Relaxed structures: R-3m Sr3P2O8(0001) on R-3c Al2O3(0001)

3 cells of Sr3P2O8(0001) on 4 of Al2O3(0001), with [01-10] along [1-210]; the film is strained by +2.2% and +2.2% in the plane and −1.0% along its normal. The learned potential PET-MAD placed the film on the substrate, for up to three pairs of terminations. DFT then relaxed up to 6 Å on each side of the interface, with the rest of the substrate held and the rest of the film rigid, and the same atoms of each slab alone.

The strained slab of R-3m Sr3P2O8(0001) alone (72 O, 18 P and 27 Sr atoms), relaxed in r2SCAN+rVV10:
117
Lattice="9.4981 0 0 -4.7491 8.2256 0 0 0 30.72" pbc="T T F"
Sr 0.001 2.742 6.512
Sr 4.747 5.478 6.51
Sr 0.005 8.22 6.51
O 2.254 1.287 6.874
O 7.109 1.509 6.864
O 4.881 2.681 6.869
O 7.01 4.025 6.874
O 2.362 4.253 6.865
O 0.132 5.42 6.878
O 2.258 6.768 6.871
O -2.383 6.997 6.857
O -4.617 8.157 6.873
P 6.334 2.736 7.401
P 1.586 5.479 7.404
P -3.163 8.219 7.399
Sr 7.916 0.002 8.792
O 0.005 2.724 8.781
Sr 3.168 2.74 8.792
Sr -1.593 5.492 8.792
O 4.76 5.473 8.781
O 0.002 8.217 8.781
O 6.335 2.728 8.941
O 1.595 5.474 8.943
O -3.155 8.205 8.939
P 0.003 2.735 10.316
P 4.753 5.478 10.316
P 0.002 8.221 10.316
O 6.219 0.004 10.811
O 4.009 1.262 10.809
O -0.724 1.461 10.815
O 1.47 2.745 10.812
O -0.739 4.004 10.805
O 4.025 4.204 10.812
O 6.219 5.487 10.815
O 4.01 6.746 10.806
O -0.724 6.946 10.812
Sr 6.334 2.739 11.343
Sr 1.585 5.481 11.343
Sr -3.164 8.223 11.343
Sr 3.168 2.738 12.862
Sr -1.581 5.48 12.862
Sr 3.168 8.222 12.862
O 5.461 1.282 13.407
O 0.76 1.483 13.409
O -1.465 2.711 13.41
O 0.712 4.023 13.407
O 5.51 4.224 13.409
O 3.284 5.453 13.41
O 5.461 6.765 13.407
O 0.76 6.966 13.409
O -1.465 8.194 13.41
P 0.002 2.739 13.922
P 4.751 5.481 13.922
P 0.002 8.223 13.922
O 3.172 2.74 15.267
O -1.577 5.482 15.267
O 3.172 8.223 15.267
Sr 6.333 2.738 15.36
Sr 1.584 5.48 15.36
Sr -3.165 8.221 15.36
O 0.004 2.741 15.452
O 4.753 5.483 15.452
O 0.004 8.225 15.452
P 3.169 2.739 16.797
P -1.58 5.481 16.797
P 3.169 8.223 16.797
O 9.385 0.026 17.312
O 7.159 1.253 17.309
O 2.46 1.454 17.309
O 4.636 2.768 17.312
O 2.41 3.995 17.309
O -2.289 4.196 17.309
O -0.113 5.51 17.312
O -2.339 6.737 17.309
O 2.46 6.938 17.309
Sr 0.002 2.739 17.859
Sr 4.751 5.481 17.859
Sr 0.002 8.223 17.859
Sr 6.334 2.738 19.378
Sr 1.585 5.48 19.378
Sr -3.164 8.222 19.378
O 8.643 1.272 19.905
O 3.912 1.472 19.904
O 1.701 2.728 19.908
O 3.894 4.014 19.905
O -0.837 4.214 19.904
O -3.048 5.47 19.908
O -0.855 6.756 19.905
O 3.912 6.956 19.904
O 1.701 8.211 19.908
P 3.169 2.738 20.401
P -1.58 5.48 20.401
P 3.169 8.222 20.401
O 6.348 2.734 21.772
O 1.599 5.476 21.772
O -3.15 8.218 21.772
Sr -0.004 2.741 21.934
O 3.174 2.737 21.935
O -1.575 5.479 21.935
Sr 4.745 5.483 21.934
Sr -0.004 8.224 21.934
O 3.174 8.221 21.935
P 6.336 2.738 23.313
P 1.587 5.48 23.313
P -3.162 8.222 23.313
O 3.038 0.042 23.85
O 0.819 1.232 23.838
O 5.646 1.457 23.841
O 7.787 2.784 23.85
O 5.568 3.974 23.838
O 0.897 4.199 23.841
O 3.037 5.526 23.85
O 0.819 6.716 23.838
O -3.852 6.941 23.841
Sr 3.169 2.739 24.209
Sr -1.58 5.481 24.209
Sr 3.169 8.223 24.209
